Relaxed structures: P42/mnm TiO2(101) on Cmc21 Mg2PN3(100)

1 cell of TiO2(101) on 1 of Mg2PN3(100), with [010] along [001]; the film is strained by +3.3% and +2.2% in the plane and −1.5% along its normal. The learned potential PET-MAD placed the film on the substrate, for up to three pairs of terminations. DFT then relaxed up to 6 Å on each side of the interface, with the rest of the substrate held and the rest of the film rigid, and the same atoms of each slab alone.

The interface (16 Mg, 24 N, 32 O, 8 P and 16 Ti atoms), relaxed in r2SCAN+rVV10:
96
Lattice="4.6866 0 0 0 5.6369 0 0 0 50.4" pbc="T T F"
Mg 2.381 1.897 6.6
Mg 0.037 3.744 6.601
N 4.471 1.73 6.704
N 2.129 3.909 6.705
N 1.771 0.615 8.095
P 0.104 0.933 8.07
P 2.447 4.706 8.072
N 4.113 5.025 8.095
N 4.456 1.713 9.46
N 2.111 3.925 9.46
Mg 2.335 1.876 9.688
Mg 4.677 3.761 9.686
Mg 4.679 0.936 11.362
Mg 2.336 4.701 11.362
N 2.107 1.11 11.584
N 4.45 4.527 11.584
P 2.444 1.905 12.947
N 4.107 2.199 12.947
N 1.763 3.438 12.947
P 0.101 3.732 12.947
N 2.107 1.11 14.31
N 4.45 4.527 14.31
Mg 4.679 0.936 14.532
Mg 2.336 4.701 14.532
Mg 2.336 1.882 16.211
Mg 4.679 3.755 16.211
N 4.45 1.709 16.434
N 2.107 3.928 16.434
N 1.763 0.62 17.797
P 0.101 0.913 17.797
P 2.444 4.724 17.797
N 4.107 5.017 17.797
N 4.45 1.709 19.16
N 2.107 3.928 19.16
Mg 2.332 1.881 19.384
Mg 4.677 3.756 19.386
Mg 4.672 0.932 21.068
Mg 2.347 4.704 21.058
N 2.106 1.096 21.284
N 4.441 4.524 21.297
P 2.417 1.918 22.642
N 1.792 3.444 22.594
P 0.139 3.716 22.644
N 4.086 2.195 22.661
N 1.972 1.132 23.999
N 4.642 4.519 24.022
Mg 4.601 0.952 24.2
Mg 2.269 4.701 24.328
O 2.905 3.227 25.513
O 3.639 0.355 25.791
Ti 2.226 1.697 26.064
Ti 4.455 4.39 26.132
O 0.583 2.533 26.666
O 1.331 5.332 26.651
O 3.626 4.207 27.849
O 2.91 1.461 27.879
Ti 4.476 2.624 28.496
Ti 2.1 5.485 28.457
O 0.636 0.911 29.175
O 1.239 3.745 29.184
O 3.599 2.519 30.2
O 2.984 5.346 30.178
Ti 4.46 1.001 30.92
Ti 2.07 3.848 30.903
O 1.19 2.129 31.648
O 0.702 4.949 31.649
O 3.557 0.826 32.613
O 3.027 3.649 32.613
Ti 2.07 2.193 33.352
Ti 4.46 4.983 33.369
O 1.19 0.474 34.096
O 0.702 3.294 34.097
O 3.027 1.994 35.062
O 3.557 4.808 35.061
Ti 2.07 0.538 35.8
Ti 4.46 3.328 35.817
O 0.702 1.639 36.546
O 1.19 4.456 36.545
O 3.027 0.339 37.51
O 3.557 3.153 37.51
Ti 2.07 4.52 38.249
Ti 4.46 1.673 38.266
O 1.192 2.802 38.995
O 0.684 5.623 38.989
O 3.515 1.518 39.959
O 3.043 4.338 39.958
Ti 2.212 2.805 40.705
Ti 4.326 5.612 40.725
O 1.157 1.159 41.379
O 0.704 3.978 41.381
O 3.04 2.735 42.397
O 3.509 5.551 42.396
Ti 1.859 1.008 43.027
Ti 4.681 3.817 43.029
O 0.785 2.393 43.791
O 1.07 5.213 43.785

The strained slab of P42/mnm TiO2(101) alone (32 O and 16 Ti atoms), relaxed in r2SCAN+rVV10:
48
Lattice="4.6866 0 0 0 5.6369 0 0 0 32" pbc="T T F"
O 3.411 0.061 6.778
O 3.175 2.881 6.771
Ti 2.357 1.483 7.524
Ti 4.227 4.295 7.53
O 0.731 2.514 8.17
O 1.17 5.333 8.17
O 3.061 1.297 9.184
O 3.524 4.116 9.185
Ti 4.582 2.459 9.849
Ti 2.006 5.293 9.833
O 0.707 0.923 10.617
O 1.195 3.747 10.616
O 3.59 2.45 11.584
O 3.004 5.278 11.59
Ti 2.076 3.857 12.348
Ti 4.466 1.01 12.365
O 1.196 2.139 13.093
O 0.707 4.958 13.094
O 3.562 0.835 14.057
O 3.033 3.658 14.058
Ti 2.076 2.202 14.797
Ti 4.466 4.992 14.813
O 1.196 0.484 15.541
O 0.707 3.303 15.542
O 3.033 2.003 16.506
O 3.562 4.817 16.506
Ti 2.076 0.547 17.245
Ti 4.466 3.337 17.262
O 0.707 1.648 17.991
O 1.196 4.466 17.99
O 3.033 0.348 18.955
O 3.562 3.162 18.954
Ti 4.466 1.682 19.71
Ti 2.076 4.529 19.694
O 1.198 2.811 20.44
O 0.69 5.633 20.433
O 3.521 1.527 21.404
O 3.049 4.347 21.402
Ti 2.218 2.814 22.149
Ti 4.332 5.621 22.17
O 1.163 1.168 22.824
O 0.71 3.987 22.826
O 3.046 2.744 23.842
O 3.515 5.56 23.841
Ti 1.865 1.018 24.472
Ti 0.001 3.827 24.474
O 0.791 2.402 25.236
O 1.076 5.223 25.23
